Relaxed surfaces of HfSi (Pnma)

Miller indices refer to the conventional cell with roughly a = 6.9 Å, b = 3.8 Å, c = 5.2 Å. A slab's termination, or an adsorbate's site, needn't be the most stable one. Unless it was free, the lattice is the bulk crystal's, which may come from another functional.

A (210) slab (20 Hf and 20 Si atoms), relaxed in r2SCAN:
40
Lattice="5.2262 0 0 0 10.2018 0 0 0 25.9896" pbc="T T F"
Si 4.459 1.785 7.389
Si 3.38 6.886 7.389
Hf 4.585 4.425 7.797
Hf 3.255 9.526 7.797
Si 1.921 5.077 8.087
Si 0.692 10.178 8.087
Hf 1.942 2.379 8.253
Hf 0.671 7.479 8.253
Si 3.288 4.104 10.051
Si 4.551 9.204 10.051
Hf 4.576 1.7 10.191
Hf 3.263 6.801 10.191
Hf 0.645 4.72 10.694
Hf 1.968 9.821 10.694
Si 1.884 2.311 10.894
Si 0.729 7.411 10.894
Si 3.345 1.327 12.578
Si 4.495 6.428 12.578
Hf 3.272 4.021 12.751
Hf 4.567 9.122 12.751
Hf 0.659 1.961 13.238
Hf 1.954 7.062 13.238
Si 0.732 4.655 13.412
Si 1.882 9.756 13.412
Si 4.498 3.672 15.095
Si 3.342 8.773 15.095
Hf 3.258 1.262 15.295
Hf 4.582 6.363 15.295
Hf 1.963 4.282 15.799
Hf 0.65 9.383 15.799
Si 0.675 1.879 15.939
Si 1.938 6.98 15.939
Hf 4.555 3.604 17.736
Hf 3.284 8.705 17.736
Si 4.534 0.906 17.903
Si 3.305 6.007 17.903
Hf 1.972 1.557 18.193
Hf 0.642 6.658 18.193
Si 1.846 4.197 18.6
Si 0.767 9.298 18.6

A (211) slab (20 Hf and 20 Si atoms), relaxed in r2SCAN:
40
Lattice="6.4451 0 0 -2.0306 9.1973 0 0 0 25.3841" pbc="T T F"
Si 1.168 2.558 7.557
Hf 0.03 0.079 7.705
Si 0.146 7.567 7.94
Si 4.391 6.601 8.041
Hf 3.206 4.143 8.217
Hf 3.117 0.861 8.306
Si 5.298 2.491 8.327
Hf 0.026 4.909 8.789
Hf 2.209 7.315 9.704
Si 5.335 0.569 9.997
Si 4.369 5.573 10.322
Hf 1.013 2.192 10.351
Si 2.072 4.699 10.483
Hf -1.055 8.072 10.464
Si 3.08 0.517 10.905
Hf 4.256 2.96 10.99
Hf -0.014 5.27 12.047
Si 1.138 7.693 12.229
Si 2.16 3.532 12.622
Hf 5.271 0.151 12.664
Hf 3.205 6.039 12.72
Si -0.129 2.658 12.762
Si -1.138 7.695 13.156
Hf 2.044 0.92 13.338
Hf 4.22 3.231 14.394
Si -1.049 5.673 14.479
Si -0.041 1.492 14.901
Hf 1.055 7.315 14.921
Hf 1.017 3.998 15.033
Si 4.107 0.617 15.062
Si 3.14 5.621 15.387
Hf 4.237 8.072 15.68
Hf 2.005 1.281 16.595
Si 3.178 3.699 17.057
Hf -1.087 5.33 17.078
Hf 5.27 2.047 17.167
Si 2.054 8.786 17.343
Si -0.146 7.82 17.444
Hf 2.001 6.112 17.679
Si 0.862 3.632 17.827

A (111) slab (16 Hf and 16 Si atoms), relaxed in r2SCAN:
32
Lattice="6.4451 0 0 2.2072 7.5185 0 0 0 25.7969" pbc="T T F"
Si 6.412 4.512 7.606
Si 3.163 0.563 8.196
Hf 5.211 2.233 8.316
Hf 2.007 3.101 8.693
Si 0.864 0.666 8.892
Hf 4.266 5.624 8.899
Hf 7.38 6.53 9.264
Si 6.364 4.158 9.95
Si 4.071 3.389 10.34
Hf 3.04 0.967 10.942
Si 3.147 6.811 11.036
Hf 6.278 1.874 11.338
Hf 1.995 4.437 11.645
Si 7.331 7.048 11.921
Hf 5.215 5.369 12.06
Si 4.19 2.938 12.706
Si 1.902 2.146 13.091
Hf 3.084 7.234 13.737
Si 7.414 5.555 13.876
Hf 4.097 0.648 14.151
Hf 6.259 3.21 14.459
Si 5.152 5.791 14.761
Hf 3.052 4.117 14.855
Si 2.021 1.695 15.457
Si 6.173 0.926 15.847
Hf 7.365 6.073 16.532
Si 5.228 4.418 16.905
Hf 4.033 6.979 16.898
Hf 4.085 1.983 17.104
Hf 0.881 2.851 17.481
Si 2.929 4.522 17.601
Si 6.125 0.572 18.191

A (001) slab (12 Hf and 12 Si atoms), relaxed in r2SCAN:
24
Lattice="3.7717 0 0 0 6.8684 0 0 0 29.3644" pbc="T T F"
Si 0.943 6.647 7.536
Hf 2.829 4.86 7.658
Si 0.943 3.16 8.58
Hf 2.829 1.174 8.82
Si 2.829 3.723 10.173
Hf 0.943 5.64 10.153
Si 2.829 0.299 11.358
Hf 0.943 2.226 11.369
Hf 2.829 4.648 12.734
Si 0.943 6.583 12.807
Si 0.943 3.138 13.942
Hf 2.829 1.214 14.025
Hf 0.943 5.654 15.34
Si 2.829 3.731 15.422
Si 2.829 0.286 16.557
Hf 0.943 2.22 16.631
Hf 2.829 4.642 17.996
Si 0.943 6.569 18.006
Hf 2.829 1.228 19.211
Si 0.943 3.146 19.191
Hf 0.943 5.694 20.544
Si 2.829 3.709 20.785
Hf 0.943 2.008 21.706
Si 2.829 0.221 21.828

A (102) slab (20 Hf and 20 Si atoms), relaxed in r2SCAN:
40
Lattice="3.7717 0 0 0 14.6973 0 0 0 25.9185" pbc="T T F"
Si 0.943 12.901 7.36
Si 0.943 9.125 7.628
Hf 0.943 4.741 7.955
Hf 0.943 0.874 8.066
Hf 2.829 10.931 8.248
Hf 2.829 7.343 8.285
Si 2.829 2.842 8.363
Si 2.829 13.768 8.566
Si 0.943 6.413 9.975
Si 0.943 2.77 10.057
Hf 0.943 12.9 10.322
Hf 0.943 9.24 10.372
Hf 2.829 0.921 10.676
Hf 2.829 4.589 10.661
Si 2.829 11.087 10.942
Si 2.829 7.448 11.109
Si 0.943 14.672 12.387
Si 0.943 11.06 12.531
Hf 0.943 2.815 12.774
Hf 0.943 6.496 12.786
Hf 2.829 9.215 13.132
Hf 2.829 12.896 13.145
Si 2.829 4.651 13.387
Si 2.829 1.039 13.532
Si 0.943 8.264 14.81
Si 0.943 4.625 14.977
Hf 0.943 0.093 15.242
Hf 0.943 11.122 15.258
Hf 2.829 6.471 15.546
Hf 2.829 2.812 15.596
Si 2.829 9.298 15.944
Si 2.829 12.941 15.861
Si 0.943 1.944 17.352
Hf 0.943 8.368 17.633
Si 0.943 12.869 17.556
Hf 0.943 4.78 17.671
Hf 2.829 0.14 17.852
Hf 2.829 10.971 17.963
Si 2.829 6.587 18.291
Si 2.829 2.811 18.559

A (112) slab (24 Hf and 24 Si atoms), relaxed in r2SCAN:
48
Lattice="7.8358 0 0 -3.631 8.4281 0 0 0 25.9759" pbc="T T F"
Hf 3.56 1.353 7.707
Hf 6.402 3.242 7.662
Si 2.486 5.894 7.715
Si -2.176 7.932 7.708
Si 0.859 1.804 7.781
Si 3.921 3.952 7.871
Hf 6.585 0.087 8.293
Hf -0.048 6.475 8.344
Hf 1.755 3.818 9.504
Hf 4.785 5.982 9.482
Si 4.398 0.037 9.82
Si -0.422 2.047 9.918
Si -0.83 4.475 9.912
Si 2.185 6.454 10.043
Hf 1.786 0.565 10.281
Hf 4.789 2.665 10.28
Hf 6.605 0.098 11.604
Hf -0.031 6.435 11.579
Si 2.572 2.62 11.823
Si 5.598 4.636 11.921
Si -2.629 7.05 11.985
Si 3.995 0.631 12.125
Hf -0.022 3.142 12.328
Hf 3.001 5.237 12.296
Hf 4.801 2.698 13.648
Hf 1.777 0.603 13.679
Si 0.783 5.209 13.851
Si 3.777 7.218 13.991
Si 7.016 1.203 14.055
Si 2.207 3.219 14.153
Hf -1.826 5.741 14.372
Hf 1.179 7.833 14.397
Hf -0.01 3.175 15.696
Hf 2.993 5.274 15.694
Si -1.037 7.813 15.933
Si 5.609 1.364 16.064
Si 5.201 3.793 16.058
Si 0.381 5.803 16.156
Hf 3.024 2.021 16.472
Hf 4.199 8.286 16.494
Hf 1.196 7.793 17.632
Hf -1.806 5.753 17.683
Si 0.858 1.887 18.105
Si 3.92 4.036 18.194
Hf 6.213 2.597 18.313
Hf 1.219 4.487 18.269
Si 3.323 6.336 18.268
Si -1.339 8.374 18.261

A (103) slab (28 Hf and 28 Si atoms), relaxed in r2SCAN:
56
Lattice="3.7717 0 0 0 21.2575 0 0 0 26.9537" pbc="T T F"
Si 0.943 0.588 7.433
Si 0.943 4.334 7.654
Hf 2.829 20.135 7.975
Hf 2.829 2.279 8.298
Hf 0.943 6.882 8.679
Si 2.829 5.031 8.958
Hf 0.943 10.707 9.032
Si 2.829 8.788 9.211
Si 0.943 15.061 9.172
Si 0.943 18.676 9.283
Hf 2.829 13.237 9.668
Hf 2.829 16.777 9.987
Hf 0.943 0.252 10.196
Hf 0.943 3.928 10.584
Si 2.829 19.634 10.676
Si 0.943 8.505 10.888
Si 2.829 2.048 10.979
Si 0.943 12.125 11.242
Hf 2.829 6.598 11.271
Hf 2.829 10.241 11.701
Hf 0.943 14.859 11.938
Hf 0.943 18.494 12.218
Si 0.943 1.828 12.548
Si 2.829 13.024 12.498
Si 2.829 16.623 12.689
Si 0.943 5.44 12.844
Hf 2.829 21.18 12.911
Hf 2.829 3.579 13.369
Hf 0.943 8.218 13.585
Hf 0.943 11.874 14.042
Si 2.829 6.357 14.11
Si 0.943 16.432 14.265
Si 2.829 9.969 14.405
Si 0.943 20.031 14.456
Hf 2.829 14.561 14.736
Hf 2.829 18.195 15.016
Hf 0.943 1.556 15.253
Hf 0.943 5.199 15.682
Si 2.829 20.93 15.712
Si 0.943 9.75 15.975
Si 2.829 3.292 16.066
Si 0.943 13.421 16.278
Hf 2.829 7.869 16.369
Hf 2.829 11.545 16.757
Hf 0.943 16.278 16.967
Hf 0.943 19.817 17.286
Si 0.943 3.009 17.743
Si 2.829 14.379 17.671
Si 2.829 17.994 17.781
Hf 2.829 1.091 17.922
Si 0.943 6.766 17.995
Hf 2.829 4.915 18.275
Hf 0.943 9.518 18.655
Hf 0.943 12.919 18.978
Si 2.829 7.463 19.299
Si 2.829 11.209 19.52

A (010) slab (12 Hf and 12 Si atoms), relaxed in r2SCAN:
24
Lattice="5.2262 0 0 0 6.8684 0 0 0 24.4293" pbc="T T F"
Si 0.556 3.194 7.442
Si 2.057 6.628 7.442
Hf 3.217 2.247 7.692
Hf 4.622 5.681 7.692
Si 3.324 0.295 9.425
Hf 0.632 1.219 9.356
Si 4.515 3.729 9.425
Hf 1.981 4.653 9.356
Hf 3.265 2.226 11.284
Si 0.721 3.145 11.271
Hf 4.574 5.66 11.284
Si 1.892 6.579 11.271
Hf 0.652 1.208 13.145
Hf 1.961 4.642 13.145
Si 3.335 0.289 13.159
Si 4.505 3.724 13.159
Si 0.711 3.139 15.004
Si 1.902 6.573 15.004
Hf 3.245 2.215 15.073
Hf 4.594 5.649 15.073
Hf 0.604 1.187 16.737
Hf 2.009 4.622 16.737
Si 3.169 0.24 16.987
Si 4.67 3.674 16.987
